Relaxed structures from a DFT study of Si substituting for Cu at the (211) twin boundary in θ-CuAl2

They can include metastable forms and reference structures, such as a clean host or a free molecule. Learned potentials proposed many of the starting structures, and made any amorphous part.

A slab (Al96Cu47Si), relaxed in r2SCAN with the first 24 atoms held:
144
Lattice="6.8402 -4.8015 0 1.689 9.603 0 0 0 39.64" pbc="T T F"
Cu 1.571 2.317 17.955
Cu 2.416 7.118 17.955
Al 5.417 0.649 18.338
Al 6.262 5.45 18.338
Al 0.703 0.057 18.611
Al 1.547 4.858 18.611
Al 2.96 -1.743 18.666
Al 3.805 3.059 18.666
Al 6.166 -2.003 18.966
Al 7.01 2.799 18.966
Cu 3.075 0.682 19.226
Cu 3.92 5.484 19.226
Cu 1.445 2.041 20.403
Cu 2.289 6.843 20.403
Al 4.431 -0.789 20.708
Al 5.276 4.013 20.708
Al 5.963 -3.666 20.989
Al 6.808 1.135 20.989
Al 1.511 -0.405 21.178
Al 2.356 4.396 21.178
Al 3.778 1.839 21.382
Al 4.623 6.64 21.382
Cu 6.763 -1.296 21.505
Cu 7.607 3.505 21.505
Si 7.095 2.679 6.209
Cu 6.25 -2.056 6.457
Al 3.347 1.097 6.856
Al 4.215 5.886 6.896
Al 6.184 0.36 6.958
Al 7.056 5.224 7.005
Al 1.658 3.519 7.069
Al 2.513 8.328 7.105
Al 4.024 -1.548 7.216
Al 4.859 3.231 7.291
Cu 0.902 1.18 7.47
Cu 1.726 6.028 7.487
Cu 2.392 -0.26 8.73
Cu 3.201 4.54 8.736
Al 7.08 2.752 8.905
Al 6.274 -2.089 8.964
Al 4.768 0.573 9.269
Al 5.603 5.346 9.295
Al 2.381 2.193 9.405
Al 3.236 6.988 9.426
Al 0.052 0.057 9.659
Al 0.894 4.876 9.665
Cu 3.911 -1.762 9.817
Cu 4.744 3.055 9.869
Cu 6.247 1.59 11.04
Cu 5.388 -3.219 11.063
Al 2.402 -0.247 11.266
Al 3.242 4.575 11.277
Al 0.89 2.432 11.585
Al 1.735 7.233 11.608
Al 5.384 -0.746 11.668
Al 6.228 4.055 11.701
Al 3.903 1.902 11.992
Al 4.747 6.712 11.999
Cu 0.049 0.096 12.211
Cu 0.89 4.908 12.22
Cu 2.394 3.432 13.38
Cu 3.249 8.239 13.39
Al 5.395 -3.156 13.613
Al 6.245 1.643 13.612
Al 3.907 -0.513 13.917
Al 4.739 4.293 13.931
Al 1.565 1.107 13.989
Al 2.417 5.91 13.998
Al 6.885 -1.022 14.342
Al 7.731 3.777 14.339
Cu 3.907 1.956 14.542
Cu 4.749 6.762 14.558
Cu 5.386 0.511 15.75
Cu 6.234 5.313 15.75
Al 2.402 3.474 15.908
Al 3.249 8.275 15.916
Al 6.883 -3.412 16.19
Al 7.727 1.386 16.191
Al 4.518 -1.815 16.407
Al 5.357 2.989 16.402
Al 3.06 0.783 16.673
Al 3.902 5.579 16.673
Cu 6.895 -0.931 16.896
Cu 7.74 3.87 16.891
Cu 5.306 0.254 22.738
Cu 6.151 5.056 22.738
Al 1.437 2.012 22.946
Al 2.281 6.813 22.946
Al 5.288 -2.232 23.384
Al 2.982 -0.616 23.351
Al 6.133 2.57 23.385
Al 3.826 4.186 23.352
Al 7.615 -0.13 23.688
Al 8.458 4.671 23.689
Cu 3.784 1.711 23.921
Cu 4.628 6.513 23.921
Cu 2.274 3.174 25.079
Cu 3.119 7.976 25.079
Al 5.28 0.172 25.291
Al 6.124 4.974 25.291
Al 6.776 -2.479 25.613
Al 7.621 2.322 25.615
Al 2.28 0.709 25.733
Al 3.124 5.511 25.733
Al 3.783 -1.953 26.025
Al 4.628 2.849 26.025
Cu 7.619 -0.154 26.241
Cu 8.464 4.648 26.242
Cu 5.28 -3.489 27.416
Cu 6.124 1.312 27.417
Al 2.282 3.127 27.642
Al 3.127 7.929 27.643
Al 6.115 -1.158 28.041
Al 3.774 0.471 27.96
Al 6.959 3.643 28.041
Al 4.619 5.273 27.959
Al 0.789 0.983 28.367
Al 1.634 5.784 28.366
Cu 3.778 -2 28.565
Cu 4.622 2.801 28.564
Cu 2.296 -0.526 29.791
Cu 3.14 4.276 29.79
Al 5.292 -3.508 29.981
Al 6.136 1.292 29.981
Al 0.777 3.424 30.212
Al 1.621 8.226 30.211
Al 3.146 1.79 30.335
Al 3.992 6.591 30.334
Al 4.647 -0.865 30.667
Al 5.493 3.937 30.666
Cu 0.771 0.964 30.916
Cu 1.616 5.764 30.916
Cu 6.135 -2.362 32.167
Cu 6.98 2.44 32.165
Al 2.432 -0.303 32.392
Al 3.277 4.496 32.391
Al 6.933 -0.047 32.589
Al 4.587 1.696 32.649
Al 7.779 4.755 32.59
Al 5.432 6.498 32.651
Al 1.739 2.347 32.755
Al 2.586 7.149 32.752
Cu 4.655 -0.751 33.156
Cu 5.5 4.05 33.154

A slab (Al96Cu47Si), relaxed in r2SCAN with the first 24 atoms held:
144
Lattice="6.8402 -4.8015 0 1.689 9.603 0 0 0 39.64" pbc="T T F"
Cu 1.571 2.317 17.955
Cu 2.416 7.118 17.955
Al 5.417 0.649 18.338
Al 6.262 5.45 18.338
Al 0.703 0.057 18.611
Al 1.547 4.858 18.611
Al 2.96 -1.743 18.666
Al 3.805 3.059 18.666
Al 6.166 -2.003 18.966
Al 7.01 2.799 18.966
Cu 3.075 0.682 19.226
Cu 3.92 5.484 19.226
Cu 1.445 2.041 20.403
Cu 2.289 6.843 20.403
Al 4.431 -0.789 20.708
Al 5.276 4.013 20.708
Al 5.963 -3.666 20.989
Al 6.808 1.135 20.989
Al 1.511 -0.405 21.178
Al 2.356 4.396 21.178
Al 3.778 1.839 21.382
Al 4.623 6.64 21.382
Cu 6.763 -1.296 21.505
Cu 7.607 3.505 21.505
Cu 6.234 -2.018 6.481
Al 4.086 5.918 6.836
Al 3.486 1.176 6.976
Al 7.013 5.286 7.013
Al 1.666 3.539 7.056
Al 2.387 8.305 7.126
Al 6.182 0.352 7.167
Al 4.994 3.385 7.206
Al 4 -1.623 7.291
Cu 0.93 1.179 7.408
Cu 1.671 6.014 7.489
Cu 2.39 -0.281 8.69
Cu 3.204 4.525 8.728
Al 7.067 2.715 8.848
Al 6.244 -2.11 8.965
Al 5.56 5.382 9.298
Al 4.704 0.537 9.41
Al 2.376 2.186 9.425
Al 3.215 6.988 9.43
Al 0.062 0.046 9.636
Al 0.897 4.865 9.668
Cu 4.758 3.048 9.823
Cu 3.888 -1.762 9.894
Cu 5.391 -3.237 11.065
Cu 6.247 1.588 11.055
Al 2.396 -0.237 11.265
Al 3.245 4.554 11.265
Al 0.886 2.418 11.592
Al 1.73 7.221 11.603
Al 5.387 -0.767 11.727
Al 6.224 4.045 11.678
Al 3.909 1.904 11.993
Al 4.729 6.694 11.999
Cu 0.05 0.086 12.207
Cu 0.889 4.892 12.22
Cu 2.395 3.42 13.377
Cu 3.24 8.229 13.388
Al 5.394 -3.168 13.61
Al 6.241 1.637 13.61
Al 3.889 -0.518 13.944
Al 4.738 4.283 13.927
Al 1.559 1.101 14.002
Al 2.409 5.897 13.997
Al 6.883 -1.033 14.345
Al 7.729 3.77 14.34
Cu 3.902 1.954 14.553
Cu 4.744 6.754 14.555
Cu 5.386 0.508 15.749
Cu 6.23 5.307 15.746
Al 2.401 3.475 15.91
Al 3.243 8.274 15.913
Al 6.878 -3.414 16.193
Al 7.723 1.388 16.194
Al 4.514 -1.818 16.408
Al 5.355 2.986 16.405
Al 3.058 0.781 16.674
Al 3.902 5.58 16.673
Cu 6.893 -0.931 16.896
Cu 7.737 3.869 16.894
Cu 5.307 0.25 22.74
Cu 6.151 5.054 22.739
Al 1.436 2.009 22.943
Al 2.281 6.814 22.946
Al 5.288 -2.236 23.383
Al 2.981 -0.619 23.35
Al 6.138 2.566 23.386
Al 3.832 4.18 23.35
Al 7.619 -0.131 23.688
Al 8.458 4.669 23.691
Cu 3.786 1.705 23.921
Cu 4.628 6.511 23.922
Cu 2.275 3.166 25.072
Cu 3.119 7.976 25.077
Al 5.279 0.167 25.293
Al 6.121 4.974 25.294
Al 6.777 -2.485 25.616
Al 7.628 2.317 25.618
Al 2.284 0.703 25.74
Al 3.125 5.507 25.734
Al 3.779 -1.957 26.034
Al 4.633 2.853 26.02
Cu 7.622 -0.16 26.234
Cu 8.461 4.644 26.246
Cu 5.277 -3.491 27.425
Cu 6.129 1.311 27.411
Al 2.286 3.115 27.627
Al 3.132 7.925 27.636
Al 6.121 -1.157 28.047
Al 3.784 0.449 27.955
Al 6.967 3.631 28.05
Al 4.626 5.265 27.95
Al 1.643 5.769 28.348
Al 0.78 0.979 28.361
Cu 3.78 -2.001 28.584
Cu 4.629 2.79 28.56
Cu 2.27 -0.559 29.808
Cu 3.159 4.256 29.768
Al 5.261 -3.504 29.99
Al 6.162 1.275 29.97
Al 0.747 3.44 30.248
Al 1.614 8.188 30.24
Al 3.061 1.78 30.252
Al 4.027 6.557 30.35
Al 4.64 -0.822 30.716
Al 5.511 3.903 30.705
Cu 0.726 0.96 30.887
Cu 1.661 5.719 30.893
Cu 6.085 -2.327 32.175
Cu 7.048 2.376 32.156
Al 2.428 -0.343 32.393
Al 3.306 4.438 32.409
Al 7.72 4.759 32.541
Al 4.344 1.765 32.563
Al 5.464 6.394 32.656
Al 7.21 -0.115 32.787
Al 1.652 2.253 32.784
Al 2.66 7.08 32.754
Cu 4.779 -0.541 33.24
Cu 5.528 3.833 33.297
Si 6.049 1.498 34.295

A slab (Al96Cu47Si), relaxed in r2SCAN with the first 24 atoms held:
144
Lattice="6.8402 -4.8015 0 1.689 9.603 0 0 0 39.64" pbc="T T F"
Cu 1.571 2.317 17.955
Cu 2.416 7.118 17.955
Al 5.417 0.649 18.338
Al 6.262 5.45 18.338
Al 0.703 0.057 18.611
Al 1.547 4.858 18.611
Al 2.96 -1.743 18.666
Al 3.805 3.059 18.666
Al 6.166 -2.003 18.966
Al 7.01 2.799 18.966
Cu 3.075 0.682 19.226
Cu 3.92 5.484 19.226
Cu 1.445 2.041 20.403
Cu 2.289 6.843 20.403
Al 4.431 -0.789 20.708
Al 5.276 4.013 20.708
Al 5.963 -3.666 20.989
Al 6.808 1.135 20.989
Al 1.511 -0.405 21.178
Al 2.356 4.396 21.178
Al 3.778 1.839 21.382
Al 4.623 6.64 21.382
Cu 6.763 -1.296 21.505
Cu 7.607 3.505 21.505
Cu 6.271 -1.973 6.477
Cu 7.115 2.829 6.478
Al 3.359 1.128 6.885
Al 4.202 5.93 6.885
Al 6.202 0.477 6.982
Al 7.047 5.279 6.981
Al 1.706 3.536 7.053
Al 2.55 8.338 7.053
Al 4.05 -1.525 7.247
Al 4.895 3.278 7.247
Cu 0.911 1.221 7.471
Cu 1.755 6.023 7.473
Cu 2.389 -0.257 8.721
Cu 3.233 4.545 8.721
Al 6.265 -2.081 8.967
Al 7.109 2.721 8.969
Al 4.764 0.57 9.301
Al 5.609 5.372 9.3
Al 2.395 2.204 9.425
Al 3.239 7.005 9.426
Al 0.068 0.076 9.654
Al 0.912 4.877 9.655
Cu 3.915 -1.745 9.849
Cu 4.759 3.057 9.848
Cu 5.396 -3.217 11.07
Cu 6.239 1.585 11.072
Al 2.408 -0.235 11.27
Al 3.252 4.566 11.27
Al 0.89 2.428 11.592
Al 1.735 7.229 11.592
Al 5.386 -0.745 11.688
Al 6.231 4.057 11.686
Al 3.902 1.907 11.993
Al 4.747 6.707 11.993
Cu 0.052 0.097 12.218
Cu 0.896 4.898 12.218
Cu 2.396 3.428 13.384
Cu 3.24 8.23 13.383
Al 5.397 -3.161 13.615
Al 6.242 1.641 13.615
Al 3.895 -0.514 13.932
Al 4.739 4.288 13.93
Al 1.565 1.105 13.999
Al 2.41 5.906 13.999
Al 6.887 -1.026 14.345
Al 7.732 3.775 14.344
Cu 3.903 1.957 14.552
Cu 4.747 6.758 14.551
Cu 5.387 0.51 15.749
Cu 6.231 5.311 15.749
Al 2.402 3.475 15.914
Al 3.246 8.275 15.913
Al 6.878 -3.412 16.192
Al 7.723 1.39 16.193
Al 4.512 -1.815 16.405
Al 5.357 2.987 16.405
Al 3.059 0.782 16.673
Al 3.904 5.584 16.672
Cu 6.893 -0.93 16.896
Cu 7.738 3.872 16.896
Cu 5.307 0.25 22.74
Cu 6.155 5.056 22.739
Al 1.438 2.009 22.945
Al 2.282 6.814 22.947
Al 5.291 -2.235 23.388
Al 2.983 -0.62 23.35
Al 6.129 2.568 23.375
Al 3.829 4.182 23.352
Al 7.618 -0.134 23.685
Al 8.465 4.67 23.688
Cu 3.784 1.708 23.917
Cu 4.629 6.51 23.919
Cu 2.277 3.17 25.079
Cu 3.122 7.972 25.082
Al 5.279 0.17 25.288
Al 6.127 4.973 25.289
Al 6.788 -2.485 25.618
Al 7.627 2.319 25.604
Al 2.285 0.704 25.736
Al 3.131 5.507 25.738
Al 3.784 -1.954 26.024
Al 4.63 2.852 26.02
Cu 7.623 -0.152 26.233
Cu 8.467 4.639 26.248
Cu 5.283 -3.493 27.41
Cu 6.131 1.318 27.393
Al 2.284 3.135 27.64
Al 3.141 7.917 27.639
Al 6.128 -1.159 28.04
Al 3.783 0.47 27.96
Al 4.616 5.269 27.956
Al 6.97 3.637 28.064
Al 0.808 0.985 28.345
Al 1.633 5.787 28.378
Cu 3.79 -2.004 28.567
Cu 4.622 2.794 28.564
Cu 2.325 -0.527 29.795
Cu 3.13 4.274 29.791
Al 6.124 1.272 29.933
Al 5.299 -3.525 29.959
Al 0.783 3.434 30.23
Al 1.667 8.237 30.233
Al 3.187 1.798 30.395
Al 4.012 6.578 30.351
Al 5.484 3.959 30.623
Al 4.665 -0.862 30.672
Cu 0.781 0.967 30.876
Cu 1.61 5.773 30.967
Cu 6.121 -2.395 32.134
Si 7.006 2.403 32.21
Al 2.388 -0.322 32.389
Al 3.3 4.377 32.41
Al 6.88 -0.137 32.612
Al 7.892 4.76 32.636
Al 5.517 6.366 32.603
Al 4.483 1.632 32.791
Al 1.682 2.302 32.806
Al 2.776 7.031 32.834
Cu 5.572 3.927 33.135
Cu 4.607 -0.824 33.161
